Relaxed structures from a DFT study of Fe in place of Ti paired with a vacancy of O at the head-to-tail 90° domain wall on (101) in tetragonal PbTiO3

They can include metastable forms and reference structures, such as a clean host or a free molecule. Learned potentials proposed many of the starting structures, and made any amorphous part.

The defect with the wall at one place (FeO155Pb52Ti51, charge +1, net moment 5 μB), relaxed in r2SCAN+rVV10:
259
Lattice="5.7218 7.7498 0 -5.7218 7.7498 0 2.6089 -0.0001 37.0891" pbc="T T T"
O 1.327 1.939 0.404
O 1.327 5.813 0.404
O 1.327 9.688 0.404
O 1.327 13.563 0.404
O -1.526 5.813 0.462
O 4.196 5.813 0.462
O -1.526 9.688 0.463
O 4.196 9.688 0.463
O -0.076 3.876 1.829
O -0.076 7.751 1.829
O 5.646 7.751 1.829
O -0.076 11.626 1.829
Ti -0.265 1.938 2.084
Ti -0.265 5.813 2.083
Ti -0.265 9.688 2.084
Ti -0.265 13.563 2.084
Pb 2.5 3.876 2.211
Pb -3.222 7.751 2.211
Pb 2.5 7.751 2.211
Pb 2.5 11.626 2.211
O 1.273 1.938 3.265
O -1.586 5.813 3.278
O 1.273 5.813 3.264
O 4.136 5.813 3.279
O -1.586 9.688 3.279
O 1.273 9.688 3.265
O 4.136 9.688 3.279
O 1.273 13.563 3.265
O 2.59 3.876 4.683
O -3.131 7.751 4.683
O 2.59 7.751 4.683
O 2.591 11.626 4.683
Ti -3.386 5.813 4.944
Ti 2.335 5.813 4.943
Ti -3.386 9.688 4.944
Ti 2.335 9.688 4.944
Pb -0.642 3.876 5.048
Pb -0.642 7.751 5.048
Pb 5.079 7.751 5.048
Pb -0.643 11.625 5.048
O 1.03 1.937 6.129
O -1.824 5.813 6.121
O 1.03 5.813 6.128
O 3.897 5.813 6.122
O -1.825 9.689 6.122
O 1.031 9.689 6.129
O 3.897 9.688 6.122
O 1.031 13.563 6.131
O -0.517 3.875 7.548
O -0.518 7.751 7.548
O 5.204 7.75 7.549
O -0.518 11.626 7.549
Ti -0.784 1.938 7.798
Ti -0.784 5.813 7.796
Ti -0.784 9.688 7.798
Ti -0.786 13.563 7.797
Pb 1.958 3.874 7.908
Pb -3.765 7.75 7.909
Pb 1.958 7.752 7.908
Pb 1.957 11.626 7.909
O 0.789 1.937 8.978
O -2.083 5.813 8.988
O 0.79 5.813 8.974
O 3.636 5.813 8.988
O -2.082 9.687 8.991
O 0.789 9.689 8.978
O 3.64 9.689 8.991
O 0.786 13.563 8.982
O 2.092 3.875 10.405
O -3.628 7.751 10.409
O 2.092 7.751 10.406
O 2.094 11.625 10.409
Ti 1.828 5.813 10.645
Ti 1.825 1.936 10.652
Ti 1.825 9.69 10.652
Ti 1.823 13.563 10.652
Pb -1.156 3.873 10.755
Pb -1.156 7.753 10.755
Pb 4.566 7.751 10.76
Pb -1.156 11.625 10.76
O 0.526 1.937 11.846
O -2.32 5.813 11.826
O 0.527 5.813 11.836
O 3.403 5.813 11.831
O -2.324 9.695 11.839
O 0.526 9.689 11.847
O 3.398 9.681 11.839
O 0.534 13.563 11.858
O -1.02 3.87 13.261
O 4.712 7.748 13.266
O -1.02 7.756 13.261
O -1.009 11.628 13.266
Ti -1.293 5.813 13.493
Ti 4.441 5.813 13.504
Ti -1.282 9.689 13.506
Ti 4.44 9.687 13.506
Pb 1.457 3.87 13.584
Pb -4.264 7.739 13.622
Pb 1.457 7.755 13.584
Pb 1.457 11.636 13.622
O 0.296 1.928 14.692
O -2.586 5.813 14.69
O 0.286 5.813 14.66
O 3.132 5.813 14.682
O -2.577 9.709 14.71
O 0.296 9.698 14.692
O 3.145 9.666 14.71
O 0.287 13.563 14.721
O 1.595 3.879 16.086
O 1.595 7.747 16.086
O -4.098 7.762 16.141
O 1.623 11.613 16.141
Ti 1.364 1.954 16.341
Ti 1.309 5.813 16.309
Ti 1.364 9.671 16.341
Pb 4.092 7.763 16.439
Pb -1.63 11.612 16.439
Ti 1.356 13.563 16.387
Pb -1.625 3.88 16.477
Pb -1.625 7.746 16.477
O -2.778 5.813 17.52
O 0.027 5.813 17.528
O 2.886 5.813 17.471
O 0.065 1.922 17.558
O 2.941 9.626 17.552
O -2.781 9.75 17.552
O 0.064 9.703 17.558
O 0.106 13.563 17.634
O -1.508 3.869 18.938
O -1.508 7.757 18.937
Fe 3.895 5.813 19.044
O 4.359 7.697 19.06
O -1.362 11.678 19.06
Ti -1.711 5.812 19.22
Pb 6.882 7.9 19.206
Ti -1.638 9.723 19.221
Ti 4.084 9.652 19.221
Pb 1.16 11.475 19.207
Pb 1.063 3.92 19.32
Pb 1.063 7.706 19.32
O -0.117 9.646 20.344
O 5.605 9.73 20.344
O 2.703 1.937 20.396
O -0.198 5.813 20.356
O 2.703 9.689 20.396
O 2.61 13.563 20.383
O 2.649 5.813 20.452
O 6.896 7.686 21.684
O 1.174 11.689 21.684
O 1.248 3.857 21.809
O 1.248 7.769 21.809
Ti 1.428 1.92 22.021
Ti 1.504 5.813 22.029
Ti 1.427 9.706 22.022
Ti 1.531 13.563 22.101
Pb 4.371 3.834 22.188
Pb -1.259 3.88 22.184
Pb -1.258 7.745 22.184
Pb 4.371 7.791 22.187
O 5.615 5.813 23.138
O 2.751 1.899 23.2
O -0.09 5.813 23.219
O -0.104 9.721 23.197
O 2.751 9.727 23.2
O 5.618 9.655 23.197
O 2.78 5.813 23.259
O 2.814 13.563 23.279
O 4.308 3.871 24.61
O -1.372 7.758 24.642
O 4.308 7.754 24.609
O 4.35 11.617 24.642
Ti -1.135 5.813 24.911
Ti 4.553 5.813 24.877
Ti -1.156 9.684 24.923
Ti 4.566 9.691 24.922
Pb 1.813 3.883 25.032
Pb 1.813 7.743 25.032
Pb -3.902 7.76 25.061
Pb 1.82 11.615 25.061
O 5.88 5.813 26.035
O 3.017 1.938 26.08
O 0.18 5.813 26.085
O 3.02 5.813 26.076
O 0.168 9.705 26.079
O 3.017 9.688 26.08
O 5.89 9.671 26.079
O 3.028 13.563 26.09
O 1.71 3.874 27.501
O 7.434 7.749 27.502
O 1.71 7.752 27.501
O 1.712 11.627 27.502
Ti 1.957 1.942 27.783
Ti 1.958 5.813 27.771
Ti 1.957 9.684 27.783
Ti 1.971 13.563 27.779
Pb -0.788 3.878 27.908
Pb -0.788 7.748 27.908
Pb 4.932 7.743 27.903
Pb -0.79 11.633 27.903
O 0.396 5.813 28.941
O 3.268 5.813 28.948
O 6.116 5.813 28.933
O 0.396 9.69 28.942
O 6.118 9.686 28.942
O 3.269 1.94 28.953
O 3.269 9.687 28.953
O 3.273 13.563 28.959
O 4.815 3.877 30.364
O 4.815 7.75 30.364
O -0.906 7.751 30.367
O 4.816 11.625 30.367
Ti -0.66 5.813 30.641
Ti 5.063 5.813 30.638
Ti -0.66 9.689 30.64
Ti 5.061 9.687 30.64
Pb 2.318 3.878 30.763
Pb 2.318 7.749 30.763
Pb -3.404 7.752 30.765
Pb 2.318 11.625 30.765
O 3.5 1.939 31.808
O 0.655 5.813 31.813
O 3.501 5.813 31.807
O 6.377 5.813 31.81
O 0.653 9.69 31.813
O 3.5 9.687 31.808
O 6.375 9.687 31.813
O 3.502 13.563 31.81
O 2.192 3.876 33.232
O 2.192 7.751 33.232
O 7.915 7.751 33.232
O 2.193 11.626 33.232
Ti 2.431 1.939 33.502
Ti 2.431 5.813 33.501
Ti 2.431 9.688 33.502
Ti 2.432 13.563 33.502
Pb -0.305 3.876 33.614
Pb -0.305 7.751 33.614
Pb 5.417 7.751 33.614
Pb -0.305 11.626 33.614
O 3.747 1.939 34.683
O 0.871 5.813 34.666
O 3.747 5.813 34.682
O 6.593 5.813 34.665
O 0.871 9.688 34.666
O 3.747 9.688 34.683
O 6.593 9.688 34.666
O 3.747 13.563 34.684
O 5.269 3.876 36.076
O -0.453 7.751 36.076
O 5.269 7.751 36.076
O 5.268 11.626 36.076
Pb 2.705 3.876 36.441
Ti -0.275 5.813 36.356
Ti 5.447 5.813 36.356
Pb -3.016 7.751 36.441
Pb 2.705 7.75 36.441
Ti -0.275 9.688 36.356
Ti 5.447 9.688 36.356
Pb 2.705 11.625 36.441

The defect with the wall at one place (FeO155Pb52Ti51, charge +1, net moment 5 μB), relaxed in r2SCAN+rVV10 with forces of up to 0.13 eV/Å left:
259
Lattice="5.7218 7.7498 0 -5.7218 7.7498 0 2.3966 -0.0001 37.0891" pbc="T T T"
O 1.125 1.938 0.401
O 1.125 5.813 0.401
O 1.125 9.688 0.401
O 1.125 13.563 0.402
O -1.727 5.813 0.459
O 3.995 5.813 0.459
O -1.727 9.688 0.459
O 3.995 9.688 0.459
O -0.276 3.876 1.826
O -0.277 7.751 1.826
O 5.445 7.751 1.826
O -0.277 11.626 1.826
Ti -0.465 1.938 2.083
Ti -0.465 5.813 2.083
Ti -0.465 9.688 2.083
Ti -0.465 13.563 2.083
Pb 2.299 3.875 2.211
Pb -3.423 7.75 2.211
Pb 2.299 7.751 2.211
Pb 2.299 11.626 2.211
O 1.073 1.938 3.262
O -1.786 5.813 3.276
O 1.073 5.813 3.261
O 3.935 5.813 3.276
O -1.786 9.688 3.277
O 1.073 9.688 3.262
O 3.935 9.688 3.276
O 1.073 13.563 3.263
O 2.392 3.875 4.68
O -3.33 7.75 4.68
O 2.391 7.751 4.68
O 2.392 11.626 4.68
Ti -3.583 5.813 4.944
Ti 2.139 5.813 4.942
Ti -3.583 9.688 4.943
Ti 2.139 9.688 4.943
Pb -0.839 3.876 5.049
Pb -0.839 7.75 5.049
Pb 4.883 7.751 5.049
Pb -0.839 11.625 5.049
O 0.833 1.937 6.127
O -2.021 5.813 6.12
O 0.832 5.813 6.125
O 3.7 5.813 6.12
O -2.022 9.688 6.121
O 0.833 9.689 6.127
O 3.7 9.688 6.121
O 0.834 13.563 6.128
O -0.712 3.875 7.545
O -0.712 7.751 7.545
O 5.009 7.75 7.546
O -0.712 11.626 7.546
Ti -0.976 5.813 7.796
Ti 4.744 5.813 7.797
Ti -0.976 9.688 7.797
Ti 4.746 9.688 7.797
Pb 1.766 3.874 7.907
Pb -3.957 7.75 7.909
Pb 1.766 7.752 7.907
Pb 1.765 11.625 7.909
O 0.597 1.937 8.976
O -2.275 5.813 8.988
O 0.598 5.813 8.971
O 3.444 5.813 8.986
O -2.275 9.687 8.99
O 0.597 9.689 8.976
O 3.447 9.689 8.99
O 0.595 13.563 8.979
O 1.903 3.875 10.402
O -3.818 7.75 10.406
O 1.903 7.751 10.401
O 1.904 11.625 10.406
Ti 1.64 5.813 10.643
Ti 1.638 1.937 10.651
Ti 1.638 9.689 10.651
Ti 1.636 13.563 10.651
Pb -1.343 3.873 10.758
Pb -1.343 7.753 10.758
Pb 4.379 7.752 10.76
Pb -1.343 11.624 10.76
O 0.338 1.937 11.843
O -2.511 5.813 11.829
O 0.337 5.813 11.831
O 3.214 5.813 11.829
O -2.513 9.694 11.839
O 0.338 9.689 11.842
O 3.209 9.681 11.839
O 0.344 13.563 11.852
O -1.205 3.869 13.26
O 4.53 7.748 13.262
O -1.205 7.756 13.26
O -1.192 11.628 13.261
Ti -1.476 5.813 13.495
Ti 4.261 5.813 13.499
Ti -1.466 9.69 13.507
Ti 4.256 9.686 13.507
Pb 1.275 3.872 13.586
Pb -4.445 7.742 13.618
Pb 1.274 7.754 13.586
Pb 1.277 11.633 13.618
O 0.116 1.926 14.687
O -2.761 5.813 14.7
O 0.106 5.813 14.651
O 2.958 5.813 14.683
O -2.756 9.711 14.713
O 0.115 9.7 14.687
O 2.966 9.665 14.713
O 0.112 13.563 14.708
O 1.411 3.877 16.082
O 1.41 7.749 16.082
O -4.271 7.764 16.136
O 1.451 11.611 16.136
Ti 1.173 1.954 16.336
Ti 1.116 5.813 16.311
Ti 1.173 9.672 16.336
Ti 1.175 13.563 16.372
Pb 3.897 3.883 16.453
Pb -1.817 7.745 16.491
Pb 3.896 7.744 16.453
Pb 3.905 11.63 16.491
O -2.967 5.813 17.537
O -0.163 5.813 17.521
O 2.69 5.813 17.467
O -0.118 1.915 17.552
O 2.754 9.619 17.561
O -0.119 9.711 17.552
O -2.967 9.756 17.561
O -0.078 13.563 17.602
O -1.714 7.758 18.962
O 4.008 11.618 18.962
O 4.14 3.946 19.09
Fe 3.593 5.813 19.101
O 4.141 7.681 19.09
Pb 6.582 7.886 19.21
Ti -1.915 9.723 19.233
Ti 3.807 9.653 19.233
Pb 0.86 11.49 19.211
Pb 0.772 3.915 19.333
Ti -1.982 5.813 19.252
Pb 0.772 7.711 19.333
O 2.48 1.937 20.416
O -0.424 5.813 20.382
O -0.333 9.653 20.351
O 2.481 9.689 20.416
O 5.389 9.724 20.351
O 2.378 13.563 20.417
O 2.394 5.814 20.509
O 6.596 7.671 21.676
O 0.874 11.705 21.676
O 0.965 3.85 21.824
O 0.964 7.777 21.824
Ti 0.981 1.904 22.033
Ti 1.045 5.813 22.042
Ti 0.981 9.722 22.033
Ti 1.124 13.563 22.136
Pb 3.809 3.861 22.174
Pb -1.757 7.776 22.197
Pb 3.808 7.764 22.174
Pb 3.965 11.6 22.197
O 2.398 1.874 23.183
O -0.457 5.813 23.231
O 5.246 5.813 23.156
O -0.467 9.718 23.209
O 5.255 9.658 23.208
O 2.398 9.752 23.183
O 2.406 5.813 23.255
O 2.449 13.563 23.294
O 3.884 3.87 24.602
O -1.776 7.757 24.63
O 3.884 7.756 24.602
O 3.946 11.619 24.63
Ti -1.589 5.813 24.911
Ti 4.105 5.813 24.866
Ti -1.615 9.691 24.915
Ti 4.106 9.685 24.914
Pb 1.335 3.889 25.03
Pb 1.335 7.737 25.03
Pb 7.062 7.767 25.062
Pb 1.34 11.608 25.062
O 5.443 5.813 26.028
O 2.58 1.931 26.075
O -0.251 5.813 26.078
O 2.584 5.813 26.071
O -0.273 9.713 26.067
O 2.58 9.695 26.075
O 5.449 9.663 26.067
O 2.602 13.563 26.092
O 1.273 3.872 27.49
O 6.995 7.747 27.493
O 1.273 7.754 27.49
O 1.273 11.628 27.493
Ti 1.514 1.942 27.779
Ti 1.516 5.813 27.763
Ti 1.514 9.684 27.779
Ti 1.53 13.563 27.774
Pb 4.485 3.885 27.898
Pb -1.234 7.749 27.903
Pb 4.485 7.741 27.898
Pb 4.487 11.626 27.903
O 2.831 1.939 28.945
O -0.041 5.813 28.933
O 2.829 5.813 28.938
O 5.679 5.813 28.927
O -0.041 9.691 28.935
O 2.832 9.687 28.945
O 5.681 9.685 28.935
O 2.836 13.563 28.953
O 4.384 3.877 30.358
O 4.384 7.749 30.358
O -1.336 7.751 30.36
O 4.386 11.624 30.36
Ti -1.088 5.813 30.636
Ti 4.635 5.813 30.635
Ti -1.09 9.69 30.637
Ti 4.632 9.686 30.637
Pb 1.888 3.879 30.761
Pb 1.888 7.747 30.761
Pb 7.61 7.751 30.764
Pb 1.888 11.625 30.764
O 3.073 1.939 31.803
O 0.228 5.813 31.806
O 3.074 5.813 31.801
O 5.95 5.813 31.804
O 0.226 9.69 31.807
O 3.073 9.687 31.803
O 5.948 9.686 31.807
O 3.075 13.563 31.805
O 1.772 3.876 33.227
O 1.772 7.75 33.227
O 7.494 7.75 33.227
O 1.773 11.625 33.228
Ti 2.011 1.939 33.5
Ti 2.011 5.813 33.499
Ti 2.011 9.687 33.5
Ti 2.013 13.563 33.5
Pb 4.996 3.876 33.614
Pb -0.726 7.751 33.613
Pb 4.996 7.75 33.614
Pb 4.996 11.625 33.613
O 3.329 1.939 34.678
O 0.453 5.813 34.661
O 3.329 5.813 34.678
O 6.175 5.813 34.661
O 0.453 9.688 34.662
O 3.329 9.688 34.678
O 6.175 9.688 34.662
O 3.33 13.563 34.679
O 4.854 3.876 36.073
O -0.868 7.751 36.073
O 4.854 7.75 36.073
O 4.854 11.625 36.073
Pb 2.287 3.876 36.441
Ti -0.69 5.813 36.355
Ti 5.032 5.813 36.355
Pb 2.287 7.75 36.441
Pb 8.009 7.75 36.441
Ti -0.69 9.688 36.355
Ti 5.031 9.688 36.355
Pb 2.287 11.625 36.441

The defect with the wall at one place (FeO155Pb52Ti51, charge +1, net moment 5 μB), relaxed in r2SCAN+rVV10:
259
Lattice="5.7218 7.7498 0 -5.7218 7.7498 0 2.1353 -0.0001 37.0891" pbc="T T T"
O 1.115 1.939 0.399
O 1.115 5.814 0.398
O 1.115 9.688 0.399
O 1.115 13.563 0.399
O -1.736 5.813 0.456
O 3.986 5.813 0.456
O -1.736 9.688 0.456
O 3.986 9.688 0.456
O -0.286 3.876 1.823
O -0.286 7.751 1.823
O 5.435 7.751 1.823
O -0.286 11.626 1.823
Ti -0.474 1.938 2.082
Ti -0.474 5.813 2.082
Ti -0.474 9.688 2.082
Ti -0.474 13.563 2.082
Pb 2.29 3.875 2.21
Pb -3.432 7.75 2.211
Pb 2.29 7.751 2.21
Pb 2.29 11.626 2.211
O 1.064 1.938 3.26
O -1.796 5.813 3.274
O 1.064 5.813 3.259
O 3.925 5.813 3.274
O -1.796 9.688 3.274
O 1.064 9.688 3.26
O 3.926 9.688 3.274
O 1.064 13.563 3.261
O 2.383 3.875 4.677
O -3.339 7.75 4.678
O 2.383 7.751 4.677
O 2.383 11.626 4.678
Ti -3.59 5.813 4.942
Ti 2.131 5.813 4.941
Ti -3.59 9.688 4.942
Ti 2.131 9.688 4.942
Pb -0.845 3.875 5.049
Pb -0.846 7.75 5.049
Pb 4.876 7.751 5.05
Pb -0.846 11.625 5.05
O 0.825 1.937 6.125
O -2.029 5.813 6.117
O 0.824 5.813 6.123
O 3.693 5.813 6.118
O -2.03 9.688 6.119
O 0.825 9.689 6.125
O 3.692 9.687 6.119
O 0.826 13.563 6.126
O -0.72 3.875 7.543
O 5.002 7.75 7.543
O -0.72 7.751 7.543
O -0.72 11.626 7.543
Ti -0.983 1.938 7.796
Ti -0.983 5.813 7.795
Ti 4.738 5.813 7.795
Ti -0.983 9.688 7.796
Pb 1.761 3.874 7.908
Pb -3.962 7.75 7.91
Pb 1.761 7.752 7.908
Pb 1.76 11.626 7.91
O 0.589 1.936 8.974
O -2.282 5.813 8.986
O 0.591 5.813 8.968
O 3.436 5.813 8.984
O -2.282 9.687 8.987
O 0.589 9.689 8.974
O 3.44 9.689 8.987
O 0.587 13.563 8.977
O 1.895 3.874 10.399
O -3.826 7.75 10.404
O 1.895 7.751 10.399
O 1.895 11.625 10.404
Ti 1.63 1.936 10.649
Ti 1.633 5.812 10.641
Ti 1.63 9.689 10.649
Ti 1.628 13.562 10.651
Pb -1.349 3.873 10.759
Pb -1.349 7.752 10.759
Pb 4.373 7.752 10.76
Pb -1.349 11.623 10.76
O 0.33 1.936 11.841
O -2.519 5.812 11.828
O 0.329 5.812 11.829
O 3.207 5.812 11.826
O -2.521 9.694 11.836
O 0.33 9.688 11.841
O 3.201 9.681 11.836
O 0.335 13.562 11.851
O -1.216 3.869 13.258
O 4.519 7.747 13.259
O -1.216 7.756 13.258
O -1.203 11.627 13.259
Ti -1.486 5.812 13.496
Ti 4.251 5.812 13.496
Ti -1.477 9.689 13.506
Ti 4.245 9.685 13.506
Pb 1.265 3.872 13.587
Pb -4.454 7.743 13.622
Pb 1.266 7.753 13.587
Pb 1.268 11.632 13.622
O 0.103 1.925 14.687
O -2.772 5.812 14.7
O 0.095 5.812 14.65
O 2.945 5.812 14.679
O -2.768 9.708 14.71
O 0.103 9.7 14.687
O 2.953 9.666 14.71
O 0.098 13.562 14.71
O 1.397 3.875 16.08
O 1.397 7.749 16.08
O -4.288 7.762 16.136
O 1.433 11.612 16.136
Ti 1.157 1.953 16.338
Ti 1.106 5.812 16.313
Ti 1.157 9.672 16.338
Ti 1.157 13.562 16.375
Pb -1.826 3.882 16.494
Pb -1.826 7.743 16.494
Pb 3.887 7.741 16.452
Pb -1.835 11.633 16.452
O -2.986 5.812 17.543
O -0.174 5.812 17.523
O 2.678 5.812 17.463
O -0.136 1.921 17.552
O 2.738 9.624 17.558
O -0.136 9.703 17.552
O -2.983 9.75 17.558
O -0.097 13.562 17.603
O -1.726 3.873 18.967
O -1.726 7.751 18.968
Fe 3.589 5.812 19.099
O 4.124 7.691 19.084
O -1.598 11.684 19.084
Pb 6.578 7.884 19.224
Ti 3.791 9.648 19.222
Ti -1.931 9.727 19.222
Pb 0.856 11.491 19.223
Pb 0.76 3.922 19.344
Ti -2.012 5.813 19.255
Pb 0.76 7.704 19.344
O 2.472 1.932 20.404
O -0.431 5.812 20.404
O -0.345 9.645 20.36
O 2.472 9.693 20.404
O 5.376 9.73 20.361
O 2.347 13.562 20.403
O 2.4 5.812 20.508
O 6.544 7.665 21.675
O 0.822 11.71 21.675
O 0.932 3.85 21.834
O 0.932 7.775 21.834
Ti 0.788 1.901 22.052
Pb 3.519 3.91 22.137
Ti 0.817 5.813 22.069
Pb 3.518 7.717 22.137
Ti 0.788 9.725 22.052
Pb -2.04 7.822 22.199
Pb 3.682 11.555 22.199
Ti 0.957 13.563 22.177
O 2.283 1.848 23.186
O 2.292 5.813 23.246
O 5.138 5.813 23.189
O -0.589 9.699 23.226
O 5.133 9.677 23.227
O 2.283 9.778 23.186
O -0.563 5.813 23.264
O 2.326 13.563 23.304
O 3.691 3.867 24.605
O -1.956 7.751 24.629
O 3.691 7.76 24.605
O 3.766 11.625 24.629
Ti -1.854 5.814 24.929
Ti 3.84 5.814 24.868
Ti -1.885 9.697 24.909
Ti 3.837 9.68 24.91
Pb 1.036 3.893 25.034
Pb 1.036 7.736 25.034
Pb 6.748 7.773 25.069
Pb 1.026 11.604 25.069
O 5.209 5.813 26.03
O 2.344 1.924 26.077
O -0.479 5.814 26.084
O 2.349 5.814 26.072
O -0.51 9.718 26.059
O 2.344 9.703 26.077
O 5.212 9.659 26.059
O 2.375 13.563 26.104
O 1.014 3.87 27.48
O 6.733 7.747 27.485
O 1.013 7.757 27.48
O 1.011 11.63 27.485
Ti 1.238 1.942 27.775
Ti 1.238 5.814 27.758
Ti 1.238 9.686 27.775
Ti 1.252 13.564 27.774
Pb 4.202 3.887 27.891
Pb 4.202 7.741 27.891
Pb -1.516 7.754 27.898
Pb 4.206 11.624 27.898
O 2.56 1.939 28.939
O -0.308 5.814 28.929
O 2.557 5.814 28.931
O 5.41 5.814 28.925
O -0.309 9.691 28.93
O 2.56 9.689 28.939
O 5.413 9.686 28.93
O 2.562 13.564 28.952
O 4.111 3.877 30.353
O -1.608 7.752 30.354
O 4.111 7.75 30.353
O 4.114 11.625 30.354
Ti -1.363 5.814 30.633
Ti 4.36 5.814 30.633
Ti -1.364 9.691 30.635
Ti 4.358 9.687 30.635
Pb 1.612 3.88 30.758
Pb 1.613 7.748 30.758
Pb 7.335 7.752 30.762
Pb 1.613 11.626 30.762
O 2.801 1.94 31.799
O -0.045 5.814 31.801
O 2.8 5.814 31.797
O 5.677 5.814 31.8
O -0.047 9.691 31.802
O 2.801 9.688 31.799
O 5.675 9.687 31.802
O 2.803 13.564 31.802
O 1.5 3.876 33.223
O 1.5 7.751 33.223
O 7.223 7.751 33.224
O 1.501 11.626 33.224
Ti 1.739 1.939 33.499
Ti 1.738 5.814 33.498
Ti 1.739 9.688 33.499
Ti 1.74 13.564 33.499
Pb 4.723 3.876 33.612
Pb -0.999 7.751 33.612
Pb 4.723 7.751 33.612
Pb 4.723 11.626 33.612
O 3.058 1.939 34.675
O 0.181 5.814 34.658
O 3.058 5.814 34.674
O 5.903 5.814 34.658
O 0.181 9.688 34.658
O 3.058 9.688 34.675
O 5.903 9.689 34.658
O 3.059 13.564 34.676
O 4.584 3.876 36.07
O -1.138 7.751 36.07
O 4.584 7.751 36.07
O 4.584 11.626 36.07
Pb 2.014 3.876 36.441
Ti -0.963 5.813 36.354
Ti 4.76 5.813 36.354
Pb 2.014 7.75 36.441
Pb 7.736 7.751 36.441
Ti -0.962 9.688 36.354
Ti 4.759 9.688 36.354
Pb 2.014 11.625 36.441
